Relaxed structures from a DFT study of the etch step (*Ge)2(*SiCl)SiCl → the surface without it + SiCl2(g) (SiCl2 leaving, with its neighbour's Cl; Ge in place of two of the site's Si neighbours) on Si(100)-(2×1), with one Cl on each dimer atom

They can include metastable forms and reference structures, such as a clean host or a free molecule. Learned potentials proposed many of the starting structures, and made any amorphous part.

A slab (Cl8Ge2H16Si54), relaxed in r2SCAN+rVV10 with the first 32 atoms held:
80
Lattice="10.8715 0 0 0 10.8715 0 0 0 25" pbc="T T F"
H 0.805 0.805 6.004
H 6.24 0.804 6
H 1.913 1.913 6.004
H 7.35 1.914 6
H 3.523 3.523 6.004
H 8.958 3.522 6
H 4.63 4.63 6.004
H 10.068 4.632 6
H 0.804 6.24 6
H 6.241 6.241 6.004
H 1.914 7.35 6
H 7.348 7.348 6.004
H 3.522 8.958 6
H 8.959 8.959 6.004
H 4.632 10.068 6
H 10.066 10.066 6.004
Si 0 0 6.927
Si 5.436 0 6.927
Si 2.718 2.718 6.927
Si 8.154 2.718 6.927
Si 0 5.436 6.927
Si 5.436 5.436 6.927
Si 2.718 8.154 6.927
Si 8.154 8.154 6.927
Si 4.077 1.359 8.286
Si 9.513 1.359 8.286
Si 1.359 4.077 8.286
Si 6.795 4.077 8.286
Si 4.077 6.795 8.286
Si 9.513 6.795 8.286
Si 1.359 9.513 8.286
Si 6.795 9.513 8.286
Si 8.132 0.021 9.643
Si 5.458 2.695 9.642
Si 10.851 2.74 9.643
Si 8.174 5.415 9.641
Si 2.698 5.456 9.642
Si 0.019 8.134 9.64
Si 5.414 8.175 9.643
Si 2.738 10.851 9.642
Si 1.359 1.358 10.925
Si 4.079 4.075 10.925
Si 6.794 6.792 10.923
Si 9.511 9.514 10.924
Si 6.796 1.359 11.08
Si 9.51 4.075 11.074
Si 1.357 6.798 11.069
Si 4.077 9.514 11.075
Si 10.868 0.004 12.247
Si 2.728 2.709 12.243
Si 5.446 5.426 12.244
Si 8.149 8.156 12.245
Si 8.157 2.717 12.478
Si 10.858 5.451 12.459
Si 2.701 8.167 12.461
Si 5.437 10.868 12.477
Si 9.574 1.287 13.732
Si 4.015 1.419 13.726
Si 6.735 4.14 13.727
Si 9.446 6.864 13.719
Si 6.866 9.451 13.732
Si 1.289 9.58 13.722
Ge 1.409 4.017 13.762
Ge 4.138 6.746 13.762
Si 2.222 0.489 14.943
Si 4.951 3.202 14.95
Si 7.665 5.933 14.941
Si 10.369 8.656 14.934
Si 8.659 10.366 14.945
Si 0.491 2.174 14.969
Si 3.244 4.91 14.998
Si 5.98 7.664 14.973
Cl 0.008 2.648 16.912
Cl 5.471 2.679 16.871
Cl 2.775 5.379 16.943
Cl 8.186 5.419 16.866
Cl 0.003 8.145 16.863
Cl 5.5 8.141 16.916
Cl 2.744 10.848 16.868
Cl 8.171 10.858 16.883

A slab (Cl6Ge2H16Si53), relaxed in r2SCAN+rVV10 with the first 32 atoms held:
77
Lattice="10.8715 0 0 0 10.8715 0 0 0 25" pbc="T T F"
H 0.805 0.805 6.004
H 6.24 0.804 6
H 1.913 1.913 6.004
H 7.35 1.914 6
H 3.523 3.523 6.004
H 8.958 3.522 6
H 4.63 4.63 6.004
H 10.068 4.632 6
H 0.804 6.24 6
H 6.241 6.241 6.004
H 1.914 7.35 6
H 7.348 7.348 6.004
H 3.522 8.958 6
H 8.959 8.959 6.004
H 4.632 10.068 6
H 10.066 10.066 6.004
Si 0 0 6.927
Si 5.436 0 6.927
Si 2.718 2.718 6.927
Si 8.154 2.718 6.927
Si 0 5.436 6.927
Si 5.436 5.436 6.927
Si 2.718 8.154 6.927
Si 8.154 8.154 6.927
Si 4.077 1.359 8.286
Si 9.513 1.359 8.286
Si 1.359 4.077 8.286
Si 6.795 4.077 8.286
Si 4.077 6.795 8.286
Si 9.513 6.795 8.286
Si 1.359 9.513 8.286
Si 6.795 9.513 8.286
Si 8.137 0.017 9.637
Si 5.479 2.675 9.626
Si 10.862 2.742 9.65
Si 2.689 5.465 9.641
Si 5.412 8.163 9.65
Si 10.869 8.157 9.629
Si 8.17 5.416 9.656
Si 2.737 10.855 9.656
Si 4.097 4.056 10.87
Si 9.5 9.525 10.944
Si 1.379 1.384 10.956
Si 1.324 6.829 11.04
Si 6.77 6.775 10.956
Si 6.813 1.34 11.074
Si 9.53 4.082 11.081
Si 4.071 9.495 11.081
Si 0 0.028 12.257
Si 2.779 2.766 12.265
Si 5.388 5.375 12.264
Si 8.126 8.154 12.257
Si 8.174 2.714 12.458
Si -0.001 5.49 12.464
Si 2.663 8.155 12.464
Si 5.439 10.851 12.458
Si 9.637 1.365 13.745
Si 4.118 1.465 13.732
Si 6.689 4.036 13.732
Si 9.416 6.867 13.74
Si 6.789 9.388 13.745
Si 1.286 9.61 13.74
Ge 1.665 4.288 13.761
Ge 3.866 6.489 13.76
Si 2.284 0.553 14.901
Si 7.6 5.869 14.901
Si 10.343 8.682 14.945
Si 8.628 10.397 14.935
Si 0.648 2.344 14.958
Si 4.817 3.336 15.012
Si 5.81 7.505 14.958
Cl 2.8 0.054 16.839
Cl 8.102 5.353 16.839
Cl 8.106 0.047 16.863
Cl 0.111 2.709 16.911
Cl 5.443 8.042 16.911
Cl 10.839 8.186 16.884

A slab (Cl6Ge2H16Si53), relaxed in r2SCAN+rVV10 with the first 32 atoms held:
77
Lattice="10.8715 0 0 0 10.8715 0 0 0 27.5" pbc="T T F"
H 0.805 0.805 6.004
H 6.24 0.804 6
H 1.913 1.913 6.004
H 7.35 1.914 6
H 3.523 3.523 6.004
H 8.958 3.522 6
H 4.63 4.63 6.004
H 10.068 4.632 6
H 0.804 6.24 6
H 6.241 6.241 6.004
H 1.914 7.35 6
H 7.348 7.348 6.004
H 3.522 8.958 6
H 8.959 8.959 6.004
H 4.632 10.068 6
H 10.066 10.066 6.004
Si 0 0 6.927
Si 5.436 0 6.927
Si 2.718 2.718 6.927
Si 8.154 2.718 6.927
Si 0 5.436 6.927
Si 5.436 5.436 6.927
Si 2.718 8.154 6.927
Si 8.154 8.154 6.927
Si 4.077 1.359 8.286
Si 9.513 1.359 8.286
Si 1.359 4.077 8.286
Si 6.795 4.077 8.286
Si 4.077 6.795 8.286
Si 9.513 6.795 8.286
Si 1.359 9.513 8.286
Si 6.795 9.513 8.286
Si 8.137 0.017 9.637
Si 5.479 2.675 9.626
Si 10.862 2.742 9.65
Si 2.689 5.465 9.641
Si 5.412 8.163 9.65
Si 10.869 8.157 9.629
Si 8.17 5.416 9.656
Si 2.737 10.855 9.656
Si 4.097 4.056 10.87
Si 9.5 9.525 10.944
Si 1.379 1.384 10.956
Si 1.324 6.829 11.04
Si 6.77 6.775 10.956
Si 6.813 1.34 11.074
Si 9.53 4.082 11.081
Si 4.071 9.495 11.081
Si 0 0.028 12.257
Si 2.779 2.766 12.265
Si 5.388 5.375 12.264
Si 8.126 8.154 12.257
Si 8.174 2.714 12.458
Si -0.001 5.49 12.464
Si 2.663 8.155 12.464
Si 5.439 10.851 12.458
Si 9.637 1.365 13.745
Si 4.118 1.465 13.732
Si 6.689 4.035 13.732
Si 9.416 6.867 13.74
Si 6.789 9.388 13.745
Si 1.286 9.61 13.74
Ge 1.665 4.288 13.761
Ge 3.866 6.489 13.76
Si 2.284 0.553 14.901
Si 7.6 5.869 14.901
Si 10.343 8.682 14.945
Si 8.628 10.397 14.935
Si 0.648 2.344 14.958
Si 4.817 3.336 15.012
Si 5.81 7.505 14.958
Cl 2.8 0.054 16.839
Cl 8.102 5.353 16.839
Cl 8.106 0.047 16.863
Cl 0.111 2.709 16.911
Cl 5.443 8.042 16.911
Cl 10.839 8.186 16.884
